Relaxed point defects in HgMg3Te4 (I-42m)

Each is one defect in a periodic cell, named by the atoms that it adds and removes. Nearby atoms may have rearranged, and its site needn't be the most stable one. Unless it was free, the lattice is the bulk crystal's, which may come from another functional.

One Te vacancy (Hg6Mg18Te23, charge +2), relaxed in r2SCAN:
47
Lattice="3.2449 -9.7348 -6.4909 3.2449 9.7348 -6.4909 9.7348 -3.2449 6.4909" pbc="T T T"
Mg 6.481 -3.276 -9.816
Mg 10.115 -0.43 -9.29
Mg 6.086 3.637 -9.309
Te 4.845 -4.848 -8.166
Te 8.019 -1.671 -8.11
Te 4.86 1.542 -8.124
Mg 6.914 -6.057 -6.902
Hg 3.287 -3.094 -6.494
Mg 6.509 0.013 -6.477
Mg 12.985 0.006 -6.461
Hg 9.761 -3.277 -6.448
Hg 9.719 3.226 -6.366
Mg 6.484 6.471 -6.446
Te 11.367 -1.57 -4.861
Te 4.898 4.853 -4.852
Te 8.095 -4.89 -4.767
Te 14.527 -4.907 -4.845
Te 4.91 -1.551 -4.82
Te 8.092 1.564 -4.821
Mg 12.928 -3.218 -3.281
Mg 3.23 0.042 -3.273
Mg 6.511 3.219 -3.258
Mg 9.765 -6.536 -3.246
Mg 6.464 -3.207 -3.242
Mg 9.752 0.003 -3.217
Te 11.278 -11.3 -1.709
Te 11.324 -4.841 -1.684
Te 1.692 -1.704 -1.702
Te 8.143 -1.655 -1.663
Te 11.362 1.664 -1.663
Te 8.13 4.846 -1.66
Te 8.146 -8.1 -1.596
Te 4.892 -4.824 -1.591
Te 4.881 1.6 -1.648
Hg 12.561 6.063 -0.463
Mg 9.733 -3.255 -0.041
Hg 6.617 0.016 0.01
Hg 12.938 -0.004 0.012
Mg 9.711 3.215 -0.034
Te 11.381 -8.109 1.572
Te 8.155 -4.825 1.635
Te 11.315 -1.673 1.619
Te 4.849 -1.621 1.587
Te 8.175 1.644 1.665
Mg 9.732 -6.513 3.168
Mg 6.456 -3.264 3.175
Mg 9.774 -0.031 3.211

One Te vacancy (Hg6Mg18Te23, charge -2), relaxed in r2SCAN:
47
Lattice="3.2449 -9.7348 -6.4909 3.2449 9.7348 -6.4909 9.7348 -3.2449 6.4909" pbc="T T T"
Mg 6.411 -3.147 -9.821
Te 4.861 -4.837 -8.197
Te 8.074 -1.575 -8.183
Te 4.896 1.56 -8.185
Hg 4.447 -8.511 -6.613
Mg 6.382 -6.587 -6.636
Hg 9.619 -3.296 -6.521
Mg 12.96 -0.084 -6.487
Mg 6.461 -0.033 -6.518
Hg 3.26 3.188 -6.522
Te 14.692 -4.729 -4.96
Te 7.953 -5.045 -4.851
Te 4.878 -1.642 -4.854
Te 8.085 1.572 -4.872
Te 11.312 -1.675 -4.804
Te 4.871 4.897 -4.843
Mg 5.982 -9.258 -3.355
Mg 3.725 -7.047 -3.357
Mg 13.003 -3.365 -3.273
Mg 6.506 3.246 -3.285
Mg 9.693 -6.562 -3.225
Mg 6.434 -3.316 -3.223
Mg 3.212 -0.093 -3.199
Mg 9.689 -0.03 -3.226
Mg 13.093 3.14 -3.229
Te 4.787 -4.915 -1.65
Te 4.888 1.613 -1.695
Te 11.306 1.631 -1.652
Te 8.132 4.831 -1.656
Te 11.312 -11.37 -1.616
Te 8.094 -8.205 -1.639
Te 11.287 -4.893 -1.614
Te 1.594 -1.663 -1.614
Te 8.094 -1.701 -1.61
Hg 6.56 -6.438 -0.032
Mg 3.217 -3.228 -0.041
Mg 9.833 3.344 0.045
Hg 12.876 -6.612 0.082
Mg 9.719 -3.276 0.06
Hg 6.432 -0.051 0.098
Te 8.159 1.678 1.615
Te 11.463 -8.406 1.745
Te 8.135 -4.855 1.741
Te 11.326 -1.666 1.699
Te 4.618 -1.496 1.719
Mg 6.398 -3.123 3.252
Mg 9.651 -0.026 3.291

One Te vacancy (Hg6Mg18Te23, charge +1, atomic moments summing to 0.5 μB), loosely relaxed in r2SCAN:
47
Lattice="3.2449 -9.7348 -6.4909 3.2449 9.7348 -6.4909 9.7348 -3.2449 6.4909" pbc="T T T"
Mg 6.416 -3.251 -9.818
Mg 9.998 -0.414 -9.45
Mg 6.088 3.504 -9.461
Te 4.816 -4.879 -8.179
Te 8.027 -1.704 -8.106
Te 4.811 1.543 -8.101
Mg 6.746 -6.241 -6.831
Mg 6.437 6.458 -6.563
Hg 3.269 -3.137 -6.491
Mg 6.516 0.015 -6.523
Mg 12.94 -0.041 -6.547
Hg 3.552 -9.397 -6.43
Hg 9.785 -3.3 -6.432
Hg 9.689 3.224 -6.4
Te 14.685 -4.775 -4.908
Te 4.937 -1.575 -4.86
Te 8.059 -4.942 -4.808
Te 11.376 -1.597 -4.833
Te 8.066 1.551 -4.812
Te 4.898 4.881 -4.842
Mg 12.982 -3.311 -3.299
Mg 6.465 -3.248 -3.251
Mg 3.228 -0.054 -3.272
Mg 9.721 6.472 -3.275
Mg 9.736 -6.554 -3.244
Mg 9.74 -0.016 -3.212
Mg 6.474 3.218 -3.246
Te 11.304 -11.352 -1.672
Te 8.065 -8.142 -1.662
Te 4.841 -4.898 -1.674
Te 11.304 -4.86 -1.679
Te 8.131 -1.683 -1.656
Te 1.618 -1.643 -1.664
Te 4.869 1.554 -1.665
Te 11.34 1.653 -1.656
Te 8.126 4.83 -1.667
Mg 9.736 -3.263 -0.017
Mg 9.839 3.351 -0.012
Hg 6.622 0.022 0.051
Hg 12.905 0.023 0.077
Te 11.294 -8.122 1.542
Te 4.851 -1.686 1.54
Te 8.132 -4.851 1.62
Te 8.215 1.726 1.621
Te 11.308 -1.682 1.657
Mg 9.73 -6.493 3.219
Mg 9.677 -0.032 3.214

One Te vacancy (Hg6Mg18Te23, charge -1, atomic moments summing to 0.3 μB), relaxed in r2SCAN:
47
Lattice="3.2449 -9.7348 -6.4909 3.2449 9.7348 -6.4909 9.7348 -3.2449 6.4909" pbc="T T T"
Mg 6.393 -3.191 -9.847
Mg 9.457 0.16 -9.776
Mg 6.669 2.918 -9.793
Te 4.833 -4.882 -8.222
Te 8.031 -1.629 -8.164
Te 4.855 1.533 -8.17
Mg 6.394 -6.566 -6.675
Hg 9.674 -3.303 -6.512
Mg 12.973 -0.086 -6.533
Mg 6.455 -0.032 -6.506
Hg 4.4 -8.552 -6.117
Te 14.729 -4.715 -4.975
Te 7.951 -5.038 -4.892
Te 4.862 -1.649 -4.868
Te 8.071 1.565 -4.859
Te 4.886 4.895 -4.859
Te 11.328 -1.658 -4.837
Mg 9.685 -6.552 -3.271
Mg 12.995 -3.376 -3.314
Mg 6.443 -3.313 -3.262
Mg 6.49 3.247 -3.273
Mg 3.187 -0.098 -3.236
Mg 9.709 -0.029 -3.235
Te 8.078 -8.188 -1.666
Te 4.803 -4.933 -1.679
Te 11.283 -4.899 -1.662
Te 4.846 1.598 -1.707
Te 11.317 1.65 -1.663
Te 8.141 4.832 -1.663
Te 11.419 -11.39 -1.551
Te 8.089 -1.697 -1.649
Te 1.584 -1.557 -1.537
Mg 3.209 -3.23 -0.074
Hg 12.901 -6.583 0.024
Hg 6.528 -6.466 0.025
Mg 9.723 -3.272 0.003
Hg 12.973 -0.012 -0.019
Mg 9.844 3.353 0.038
Hg 6.461 -0.018 0.051
Te 11.318 -1.67 1.648
Te 8.158 1.682 1.597
Te 11.391 -8.309 1.711
Te 8.148 -4.843 1.709
Te 4.717 -1.573 1.687
Mg 9.632 -0.05 3.241
Mg 9.839 -6.496 3.315
Mg 6.491 -3.142 3.305

One Mg vacancy (Hg6Mg17Te24, charge -2), relaxed in r2SCAN:
47
Lattice="3.2449 -9.7348 -6.4909 3.2449 9.7348 -6.4909 9.7348 -3.2449 6.4909" pbc="T T T"
Hg 6.501 -0.003 -12.937
Mg 6.572 -3.216 -9.688
Mg 9.69 -0.061 -9.685
Mg 6.42 3.204 -9.678
Te 4.882 -4.864 -8.128
Te 7.963 -1.47 -8.081
Te 5.02 1.468 -8.072
Hg 9.625 -3.127 -6.637
Hg 3.369 3.142 -6.64
Mg 6.492 -6.469 -6.503
Mg 12.952 0.01 -6.492
Mg 6.494 6.452 -6.496
Hg 3.346 -3.127 -6.317
Hg 9.611 3.137 -6.34
Te 8.094 -4.876 -4.857
Te 11.367 -1.598 -4.852
Te 5.035 -1.464 -4.915
Te 7.945 1.455 -4.93
Te 4.908 -8.067 -4.829
Te 14.573 -4.899 -4.817
Te 4.89 4.872 -4.847
Mg 6.414 -3.214 -3.301
Mg 3.297 -0.064 -3.31
Mg 9.688 0.072 -3.315
Mg 6.564 3.195 -3.311
Mg 9.72 -6.472 -3.235
Mg 13.013 -3.16 -3.2
Mg 12.971 3.239 -3.245
Te 4.851 -4.858 -1.651
Te 8.144 -1.657 -1.679
Te 4.833 1.658 -1.669
Te 11.335 -11.329 -1.646
Te 8.118 -8.127 -1.647
Te 11.358 -4.85 -1.648
Te 1.657 -1.65 -1.648
Te 11.326 1.641 -1.645
Te 8.136 4.84 -1.65
Mg 9.758 -3.238 -0.026
Hg 6.49 -0.004 -0.042
Mg 9.745 3.256 -0.002
Te 11.33 -8.139 1.644
Te 8.147 -4.842 1.622
Te 4.842 -1.653 1.644
Te 11.349 -1.645 1.635
Te 8.138 1.65 1.649
Mg 6.499 -3.262 3.239
Mg 9.768 0.002 3.246

One Mg vacancy (Hg6Mg17Te24, charge -1, atomic moments summing to 0.6 μB), relaxed in r2SCAN:
47
Lattice="3.2449 -9.7348 -6.4909 3.2449 9.7348 -6.4909 9.7348 -3.2449 6.4909" pbc="T T T"
Mg 6.465 -3.256 -9.73
Mg 9.729 0.022 -9.715
Mg 6.492 3.244 -9.709
Te 8.011 -1.538 -8.158
Te 4.863 -4.882 -8.118
Te 5.003 1.503 -8.139
Hg 3.341 3.14 -6.55
Mg 6.501 -6.471 -6.515
Hg 9.648 -3.149 -6.498
Mg 6.492 6.466 -6.501
Hg 3.352 -3.127 -6.313
Hg 9.619 3.143 -6.33
Te 7.927 1.451 -4.962
Te 4.908 -8.066 -4.853
Te 14.566 -4.885 -4.854
Te 5.066 -1.461 -4.95
Te 8.078 -4.878 -4.837
Te 11.373 -1.564 -4.839
Te 4.894 4.877 -4.837
Mg 6.415 -3.193 -3.281
Mg 3.323 -0.071 -3.312
Mg 9.66 0.083 -3.299
Mg 6.546 3.174 -3.301
Mg 9.735 -6.472 -3.228
Mg 12.984 -3.215 -3.226
Mg 9.736 6.477 -3.248
Te 11.332 -11.333 -1.653
Te 1.67 -1.648 -1.661
Te 8.141 -1.65 -1.665
Te 4.836 1.646 -1.664
Te 8.125 -8.107 -1.629
Te 11.359 -4.854 -1.634
Te 4.867 -4.846 -1.633
Te 11.338 1.63 -1.639
Te 8.1 4.852 -1.646
Mg 9.734 -9.714 -0.013
Mg 9.74 -3.253 -0.024
Hg 0.023 0.002 0.005
Hg 6.488 -0.008 -0.023
Mg 9.728 3.247 -0.003
Te 8.138 -4.85 1.641
Te 11.352 -1.671 1.64
Te 11.344 -8.139 1.652
Te 4.829 -1.652 1.657
Te 8.134 1.647 1.651
Mg 9.738 -6.493 3.247
Mg 9.759 -0.006 3.239

One Hg vacancy (Hg5Mg18Te24, charge -2), relaxed in r2SCAN:
47
Lattice="3.2449 -9.7348 -6.4909 3.2449 9.7348 -6.4909 9.7348 -3.2449 6.4909" pbc="T T T"
Mg 6.392 -3.194 -9.801
Te 4.908 -4.924 -8.157
Te 8.085 -1.6 -8.168
Te 4.891 1.598 -8.159
Hg 3.25 -3.32 -6.488
Hg 9.755 -3.223 -6.507
Mg 6.494 -0.001 -6.525
Hg 3.246 3.247 -6.485
Mg 6.423 -6.564 -6.42
Te 4.8 -8.189 -4.947
Te 8.091 -4.9 -4.856
Te 14.675 -4.794 -4.938
Te 4.9 -1.596 -4.86
Te 11.406 -1.593 -4.832
Te 8.088 1.595 -4.848
Te 4.896 4.914 -4.84
Mg 6.431 -9.647 -3.317
Mg 3.339 -6.559 -3.318
Mg 6.491 -3.253 -3.25
Mg 13.045 -3.337 -3.306
Mg 9.741 -6.496 -3.24
Mg 3.185 -0.095 -3.193
Mg 9.753 0.003 -3.24
Mg 6.483 3.257 -3.242
Te 4.823 1.65 -1.666
Te 8.16 4.835 -1.653
Te 11.425 -11.431 -1.553
Te 8.144 -8.153 -1.641
Te 4.833 -4.841 -1.646
Te 11.337 -4.842 -1.633
Te 1.558 -1.553 -1.558
Te 8.134 -1.643 -1.639
Te 11.332 1.67 -1.649
Mg 9.807 -9.808 -0.081
Mg 3.173 -3.18 -0.085
Hg 6.529 -6.454 0.004
Mg 9.739 -3.245 0.02
Hg 6.435 0.014 0.038
Mg 9.809 3.317 0.077
Te 8.152 1.655 1.638
Te 11.319 -8.173 1.661
Te 8.151 -4.833 1.688
Te 4.812 -1.669 1.657
Te 11.332 -1.647 1.667
Mg 9.84 -6.444 3.31
Mg 6.54 -3.147 3.312
Mg 9.641 -0.062 3.313

One Hg vacancy (Hg5Mg18Te24, charge -1, atomic moments summing to 0.6 μB), relaxed in r2SCAN:
47
Lattice="3.2449 -9.7348 -6.4909 3.2449 9.7348 -6.4909 9.7348 -3.2449 6.4909" pbc="T T T"
Mg 6.41 -3.183 -9.786
Te 8.086 -1.596 -8.156
Te 4.886 1.592 -8.15
Te 4.911 -4.914 -8.148
Hg 3.249 -3.297 -6.497
Hg 9.739 -3.234 -6.503
Mg 6.49 -0.003 -6.513
Hg 3.256 3.25 -6.489
Mg 6.427 -6.565 -6.433
Te 4.797 -8.21 -4.948
Te 14.678 -4.78 -4.941
Te 4.895 -1.604 -4.852
Te 8.081 -4.913 -4.849
Te 11.392 -1.607 -4.826
Te 8.084 1.597 -4.847
Te 4.887 4.909 -4.828
Mg 6.436 -9.657 -3.291
Mg 3.306 -6.574 -3.305
Mg 13.036 -3.322 -3.295
Mg 9.741 -6.497 -3.243
Mg 6.494 -3.253 -3.25
Mg 3.227 -0.027 -3.232
Mg 9.744 0.002 -3.241
Mg 6.491 3.256 -3.239
Te 4.807 -4.836 -1.657
Te 4.834 1.655 -1.654
Te 11.41 -11.428 -1.589
Te 8.159 -8.16 -1.631
Te 11.339 -4.848 -1.646
Te 1.599 -1.567 -1.611
Te 8.131 -1.644 -1.643
Te 11.326 1.66 -1.64
Te 8.154 4.832 -1.641
Mg 9.792 -9.803 -0.017
Hg 6.509 -6.468 0.004
Mg 3.193 -3.191 -0.006
Mg 9.746 -3.242 -0.006
Hg 6.466 0.023 0.024
Mg 9.804 3.312 0.068
Te 11.336 -1.647 1.645
Te 11.332 -8.152 1.674
Te 8.142 -4.824 1.657
Te 4.831 -1.64 1.665
Te 8.164 1.648 1.655
Mg 9.763 -6.457 3.284
Mg 6.511 -3.196 3.285
Mg 9.701 -0.049 3.289

One interstitial Te atom (Hg6Mg18Te25, charge -2), loosely relaxed in r2SCAN:
49
Lattice="3.2449 -9.7348 -6.4909 3.2449 9.7348 -6.4909 9.7348 -3.2449 6.4909" pbc="T T T"
Mg 6.467 3.136 -9.818
Mg 6.521 -3.311 -9.637
Te 4.829 -4.991 -8.174
Te 4.844 1.557 -8.155
Te 8.188 -1.588 -8.144
Mg 6.323 6.365 -6.7
Mg 6.413 -6.543 -6.469
Mg 6.536 0.014 -6.543
Hg 9.723 -3.297 -6.404
Hg 9.421 3.604 -6.196
Hg 3.657 9.483 -6.173
Te 4.902 -1.585 -4.916
Te 11.44 -1.584 -4.884
Te 4.829 4.86 -4.876
Te 8.088 -5.001 -4.824
Te 14.637 -5.013 -4.763
Te 7.934 1.618 -4.725
Te 5.144 -8.172 -4.604
Mg 6.474 -3.277 -3.302
Mg 12.969 -3.316 -3.295
Mg 3.219 0.027 -3.324
Mg 9.733 -0.003 -3.321
Mg 9.672 -6.812 -3.224
Mg 6.443 3.341 -3.166
Mg 6.924 -9.711 -3.055
Te 9.806 -9.668 -2.942
Te 4.721 -4.839 -1.795
Te 1.657 -1.719 -1.828
Te 11.408 1.645 -1.803
Te 8.177 5.071 -1.785
Te 11.274 -4.934 -1.741
Te 8.137 -1.672 -1.745
Te 4.757 1.689 -1.691
Te 11.788 -11.639 -1.173
Te 7.834 -7.735 -1.12
Mg 9.917 3.469 -0.309
Mg 9.79 -9.735 -0.163
Hg 12.984 -6.498 -0.067
Mg 9.678 -3.31 -0.097
Hg 12.865 -0.051 0.025
Hg 6.472 0.021 -0.015
Te 8.326 1.882 1.215
Te 4.66 -1.799 1.319
Te 11.353 -8.174 1.574
Te 11.186 -1.661 1.618
Te 8.064 -4.596 1.78
Mg 9.711 -6.463 3.05
Mg 9.423 -0.025 3.243
Mg 6.577 -2.774 3.332

One interstitial Te atom (Hg6Mg18Te25, charge -1, atomic moments summing to 0.6 μB), loosely relaxed in r2SCAN:
49
Lattice="3.2449 -9.7348 -6.4909 3.2449 9.7348 -6.4909 9.7348 -3.2449 6.4909" pbc="T T T"
Mg 6.453 3.159 -9.81
Mg 6.503 -3.306 -9.664
Te 4.836 -4.973 -8.168
Te 8.155 -1.595 -8.158
Te 4.856 1.572 -8.166
Mg 6.344 6.432 -6.621
Mg 6.439 -6.53 -6.492
Hg 9.683 -3.324 -6.458
Mg 6.533 0.023 -6.55
Mg 12.978 -0.004 -6.448
Hg 9.369 3.665 -6.319
Hg 3.727 9.382 -6.124
Te 4.904 -1.572 -4.926
Te 11.382 -1.631 -4.86
Te 4.834 4.874 -4.88
Te 8.084 -4.991 -4.825
Te 14.612 -4.997 -4.793
Te 7.993 1.643 -4.798
Te 5.099 -8.15 -4.651
Mg 12.975 -3.301 -3.278
Mg 6.49 -3.242 -3.322
Mg 3.241 0.047 -3.338
Mg 9.718 0.013 -3.314
Mg 9.701 -6.746 -3.213
Mg 6.456 3.316 -3.215
Mg 6.832 -9.734 -3.065
Te 9.908 -9.763 -2.617
Te 4.672 -4.746 -1.824
Te 1.673 -1.711 -1.829
Te 11.372 1.652 -1.776
Te 8.16 5.018 -1.777
Te 11.285 -4.911 -1.728
Te 8.122 -1.646 -1.73
Te 4.79 1.683 -1.695
Te 11.87 -11.769 -1.336
Te 7.79 -7.717 -1.283
Mg 9.841 3.411 -0.258
Hg 12.994 -6.475 -0.078
Mg 9.691 -3.279 -0.1
Hg 6.476 0.03 -0.016
Hg 12.896 -0.032 -0.007
Te 8.264 1.825 1.323
Te 4.708 -1.728 1.403
Te 11.357 -8.139 1.593
Te 11.229 -1.652 1.592
Te 8.063 -4.661 1.696
Mg 9.679 -6.468 3.08
Mg 9.533 -0.026 3.225
Mg 6.569 -2.903 3.302

One interstitial Mg atom (Hg6Mg19Te24, charge +2), relaxed in r2SCAN:
49
Lattice="3.2449 -9.7348 -6.4909 3.2449 9.7348 -6.4909 9.7348 -3.2449 6.4909" pbc="T T T"
Mg 6.487 -3.261 -9.746
Mg 9.605 0.016 -9.736
Mg 6.449 3.241 -9.741
Te 8.062 -1.612 -8.15
Te 4.9 -4.855 -8.118
Te 4.895 1.608 -8.14
Mg 6.439 6.438 -6.578
Mg 6.497 -6.448 -6.509
Hg 3.255 -3.218 -6.461
Hg 9.722 -3.21 -6.49
Mg 6.46 -0.021 -6.533
Hg 3.291 3.248 -6.47
Mg 12.981 0.007 -6.434
Hg 3.455 9.474 -6.254
Hg 9.465 3.468 -6.244
Te 4.88 -8.038 -4.872
Te 8.087 -4.872 -4.866
Te 11.379 -1.598 -4.859
Te 14.52 -4.916 -4.818
Te 4.904 -1.585 -4.839
Te 8.062 1.535 -4.842
Te 4.918 4.911 -4.847
Mg 9.729 -9.734 -3.317
Mg 6.513 -3.22 -3.281
Mg 3.259 0.01 -3.276
Mg 6.49 3.231 -3.272
Mg 9.743 -6.346 -3.233
Mg 12.971 -3.196 -3.233
Mg 9.774 0.004 -3.249
Mg 12.96 3.187 -3.242
Mg 9.73 6.354 -3.235
Te 11.321 -11.331 -1.691
Te 8.142 -8.136 -1.695
Te 4.847 -4.826 -1.704
Te 1.647 -1.654 -1.7
Te 8.18 -1.67 -1.67
Te 4.812 1.68 -1.669
Te 11.371 -4.814 -1.631
Te 11.338 1.625 -1.624
Te 8.092 4.818 -1.637
Hg 6.501 0.007 -0.225
Mg 9.771 3.278 -0.081
Mg 9.774 -3.235 -0.004
Te 11.341 -8.126 1.638
Te 8.181 -4.854 1.634
Te 4.841 -1.649 1.64
Te 11.357 -1.646 1.633
Te 8.137 1.646 1.659
Mg 9.87 -0.001 3.262

One interstitial Hg atom (Hg7Mg18Te24, charge +2), relaxed in r2SCAN:
49
Lattice="3.2449 -9.7348 -6.4909 3.2449 9.7348 -6.4909 9.7348 -3.2449 6.4909" pbc="T T T"
Mg 6.486 -3.271 -9.733
Mg 9.663 0 -9.735
Mg 6.436 3.221 -9.746
Te 8.074 -1.609 -8.161
Te 4.885 -4.869 -8.125
Te 4.88 1.602 -8.137
Mg 6.405 6.405 -6.626
Mg 6.489 -6.448 -6.512
Hg 3.266 -3.211 -6.467
Hg 9.709 -3.22 -6.485
Mg 6.463 -0.023 -6.545
Hg 3.278 3.235 -6.454
Mg 12.989 0.01 -6.437
Hg 9.403 3.538 -6.169
Hg 3.53 9.411 -6.178
Te 8.086 -4.885 -4.865
Te 11.38 -1.599 -4.872
Te 4.908 4.91 -4.853
Te 4.906 -8.045 -4.848
Te 14.52 -4.924 -4.809
Te 4.909 -1.583 -4.84
Te 8.047 1.536 -4.831
Mg 9.752 -6.387 -3.255
Mg 6.518 -3.224 -3.285
Mg 3.262 0.021 -3.285
Mg 9.776 0 -3.258
Mg 6.484 3.245 -3.266
Mg 12.954 3.182 -3.257
Hg 9.735 -9.733 -3.188
Mg 12.957 -3.2 -3.234
Mg 9.727 6.42 -3.249
Te 4.845 -4.842 -1.723
Te 8.184 -1.672 -1.68
Te 1.64 -1.65 -1.723
Te 4.804 1.691 -1.675
Te 8.099 4.851 -1.663
Te 11.402 -11.391 -1.611
Te 8.081 -8.061 -1.616
Te 11.362 -4.833 -1.643
Te 11.349 1.614 -1.639
Hg 6.503 0.015 -0.244
Mg 9.805 3.317 -0.137
Mg 9.775 -3.241 -0.021
Te 11.349 -8.123 1.635
Te 8.181 -4.83 1.647
Te 4.814 -1.674 1.576
Te 11.337 -1.65 1.633
Te 8.169 1.677 1.599
Mg 9.83 0.01 3.24

Te in place of one Mg atom (Hg6Mg17Te25, charge +2), relaxed in r2SCAN:
48
Lattice="3.2449 -9.7348 -6.4909 3.2449 9.7348 -6.4909 9.7348 -3.2449 6.4909" pbc="T T T"
Mg 6.46 -3.238 -9.751
Te 4.918 -4.919 -8.161
Te 8.276 -1.739 -8.129
Te 4.742 1.766 -8.127
Mg 6.482 -6.517 -6.492
Te 6.487 -0.007 -6.501
Hg 9.931 -3.463 -6.314
Te 4.882 -8.112 -4.859
Te 14.593 -4.891 -4.858
Te 8.069 -4.933 -4.827
Te 4.744 -1.719 -4.818
Te 11.418 -1.6 -4.82
Te 8.213 1.722 -4.831
Te 4.902 4.937 -4.837
Mg 6.522 -9.677 -3.28
Mg 3.305 -6.488 -3.283
Mg 9.748 -6.509 -3.255
Mg 12.988 -3.299 -3.262
Mg 6.543 -3.258 -3.223
Mg 9.735 -0.089 -3.21
Mg 3.204 0.07 -3.203
Mg 6.402 3.251 -3.216
Te 4.821 -4.805 -1.675
Te 11.308 -4.829 -1.66
Te 1.65 -1.652 -1.676
Te 11.289 1.68 -1.716
Te 8.16 4.794 -1.701
Te 11.331 -11.337 -1.646
Te 8.172 -8.156 -1.646
Te 8.101 -1.639 -1.622
Te 4.846 1.627 -1.623
Hg 12.825 -6.663 -0.176
Hg 6.661 -6.313 -0.182
Mg 9.757 -9.758 -0.002
Mg 3.243 -3.206 -0.014
Mg 9.711 -3.243 -0.015
Mg 9.737 3.241 -0.002
Hg 6.486 0.012 0.077
Hg 12.761 0.214 0.176
Te 11.293 -1.659 1.647
Te 8.157 1.659 1.649
Te 11.322 -8.169 1.673
Te 8.141 -4.815 1.669
Te 4.821 -1.651 1.665
Mg 9.746 -6.475 3.226
Mg 9.712 -0.006 3.249
Mg 6.483 -3.215 3.25
Hg 9.733 -3.255 6.452

Te in place of one Mg atom (Hg6Mg17Te25, charge +1, atomic moments summing to 0.6 μB), loosely relaxed in r2SCAN:
48
Lattice="3.2449 -9.7348 -6.4909 3.2449 9.7348 -6.4909 9.7348 -3.2449 6.4909" pbc="T T T"
Hg 6.489 0 -12.98
Mg 6.498 -3.246 -9.747
Te 8.347 -1.78 -8.212
Te 4.702 1.843 -8.204
Te 4.911 -4.882 -8.134
Te 6.136 -0.357 -6.854
Mg 6.489 -6.498 -6.494
Mg 12.971 -0.026 -6.515
Hg 9.92 -3.433 -6.35
Te 8.097 1.61 -4.862
Te 4.897 -8.091 -4.842
Te 8.086 -4.925 -4.826
Te 14.595 -4.885 -4.831
Te 11.393 -1.59 -4.834
Te 4.933 4.935 -4.839
Te 4.702 -1.778 -4.687
Mg 6.567 -9.662 -3.276
Mg 3.324 -6.443 -3.263
Mg 12.981 -3.247 -3.264
Mg 9.722 0 -3.263
Mg 6.484 3.23 -3.261
Mg 9.757 -6.494 -3.229
Mg 6.577 -3.269 -3.184
Mg 3.205 0.097 -3.186
Te 1.656 -1.629 -1.65
Te 11.296 1.707 -1.695
Te 8.189 4.808 -1.697
Te 11.349 -11.326 -1.642
Te 8.161 -8.112 -1.623
Te 4.874 -4.823 -1.633
Te 11.349 -4.827 -1.647
Te 8.15 -1.61 -1.635
Te 4.867 1.665 -1.629
Hg 12.834 -6.637 -0.054
Hg 6.507 -6.475 0.032
Mg 3.268 -3.212 -0.025
Mg 9.738 -3.231 -0.024
Hg 6.498 0.011 0.041
Mg 9.742 3.257 0.011
Hg 12.815 0.227 0.151
Te 8.158 -4.811 1.638
Te 11.311 -1.628 1.646
Te 11.277 -8.193 1.688
Te 4.854 -1.645 1.651
Te 8.155 1.666 1.656
Mg 9.743 -6.446 3.238
Mg 6.521 -3.22 3.239
Mg 9.732 0.018 3.257

Mg in place of one Te atom (Hg6Mg19Te23, charge +2), relaxed in r2SCAN:
48
Lattice="3.2449 -9.7348 -6.4909 3.2449 9.7348 -6.4909 9.7348 -3.2449 6.4909" pbc="T T T"
Mg 6.499 -3.348 -9.74
Te 8.022 -1.569 -8.201
Te 4.926 1.594 -8.211
Te 4.881 -4.946 -8.097
Hg 9.929 -3.028 -6.739
Hg 3.268 -3.23 -6.499
Mg 6.446 0.004 -6.512
Mg 6.48 -6.486 -6.448
Mg 13.022 -0.055 -6.438
Mg 6.423 6.502 -6.434
Hg 9.729 3.256 -6.289
Te 4.873 4.836 -4.879
Te 14.54 -4.964 -4.809
Te 8.109 -4.875 -4.789
Te 4.879 -1.576 -4.848
Te 11.353 -1.575 -4.821
Te 8.02 1.58 -4.833
Mg 6.324 -9.629 -3.321
Mg 3.345 -6.614 -3.318
Mg 6.395 -6.585 -3.294
Mg 12.971 -3.235 -3.256
Mg 3.237 0.038 -3.28
Mg 9.629 6.487 -3.3
Mg 9.857 -6.493 -3.217
Mg 6.502 -3.116 -3.231
Mg 9.688 0.027 -3.226
Mg 6.401 3.207 -3.222
Te 11.276 -11.338 -1.717
Te 1.675 -1.709 -1.728
Te 11.323 1.663 -1.682
Te 8.118 4.783 -1.668
Te 8.133 -8.129 -1.626
Te 4.866 -4.824 -1.639
Te 11.364 -4.824 -1.627
Te 8.135 -1.618 -1.603
Te 4.773 1.624 -1.577
Hg 12.556 6.031 -0.432
Hg 12.957 -0.019 -0.085
Mg 9.737 -3.244 -0.009
Hg 6.453 -0.02 0.027
Mg 9.701 3.176 0.007
Te 11.435 -8.224 1.617
Te 11.347 -1.651 1.602
Te 8.165 -4.819 1.687
Te 4.723 -1.585 1.66
Te 8.132 1.595 1.664
Mg 9.771 -6.592 3.174
Mg 9.777 -0.032 3.214

Mg in place of one Te atom (Hg6Mg19Te23, charge +4), loosely relaxed in r2SCAN:
48
Lattice="3.2449 -9.7348 -6.4909 3.2449 9.7348 -6.4909 9.7348 -3.2449 6.4909" pbc="T T T"
Mg 6.617 -3.26 -9.895
Mg 10.126 -0.357 -9.383
Mg 5.412 4.203 -8.501
Te 4.917 1.457 -8.283
Te 5.023 -4.878 -8.243
Te 8.16 -1.735 -8.147
Mg 7.039 -6.072 -6.855
Mg 6.632 -0.047 -6.563
Hg 9.873 -3.388 -6.521
Hg 3.558 -3.215 -6.517
Hg 9.566 3.394 -6.35
Te 5.026 4.844 -5.004
Te 5.009 -1.555 -4.861
Te 11.554 -1.619 -4.876
Te 8.164 1.515 -4.861
Te 8.223 -4.845 -4.752
Te 14.657 -4.703 -4.813
Mg 14.508 -1.557 -4.717
Mg 9.813 -6.622 -3.321
Mg 3.356 0.023 -3.29
Mg 6.577 3.179 -3.311
Mg 6.522 -3.21 -3.241
Mg 9.873 0.011 -3.244
Mg 12.702 -3.444 -3.029
Te 1.828 -1.87 -1.817
Te 8.002 -7.954 -1.682
Te 4.824 -4.821 -1.69
Te 8.268 -1.666 -1.721
Te 4.968 1.59 -1.654
Te 11.52 1.684 -1.709
Te 8.245 4.795 -1.708
Te 11.413 -11.239 -1.474
Te 11.267 -5.109 -1.48
Hg 12.806 5.951 -0.608
Mg 9.581 -9.443 -0.076
Hg 6.831 0.094 -0.087
Mg 9.743 -3.28 -0.033
Hg 12.908 -0.069 0.046
Mg 9.876 3.285 -0.034
Mg 3.531 -3.161 0.117
Te 11.558 -8.37 1.65
Te 11.369 -1.724 1.632
Te 5.089 -1.505 1.627
Te 8.358 1.667 1.644
Te 8.14 -4.784 1.653
Mg 9.774 -6.548 2.949
Mg 9.852 -0.037 3.245
Mg 6.562 -3.182 3.298
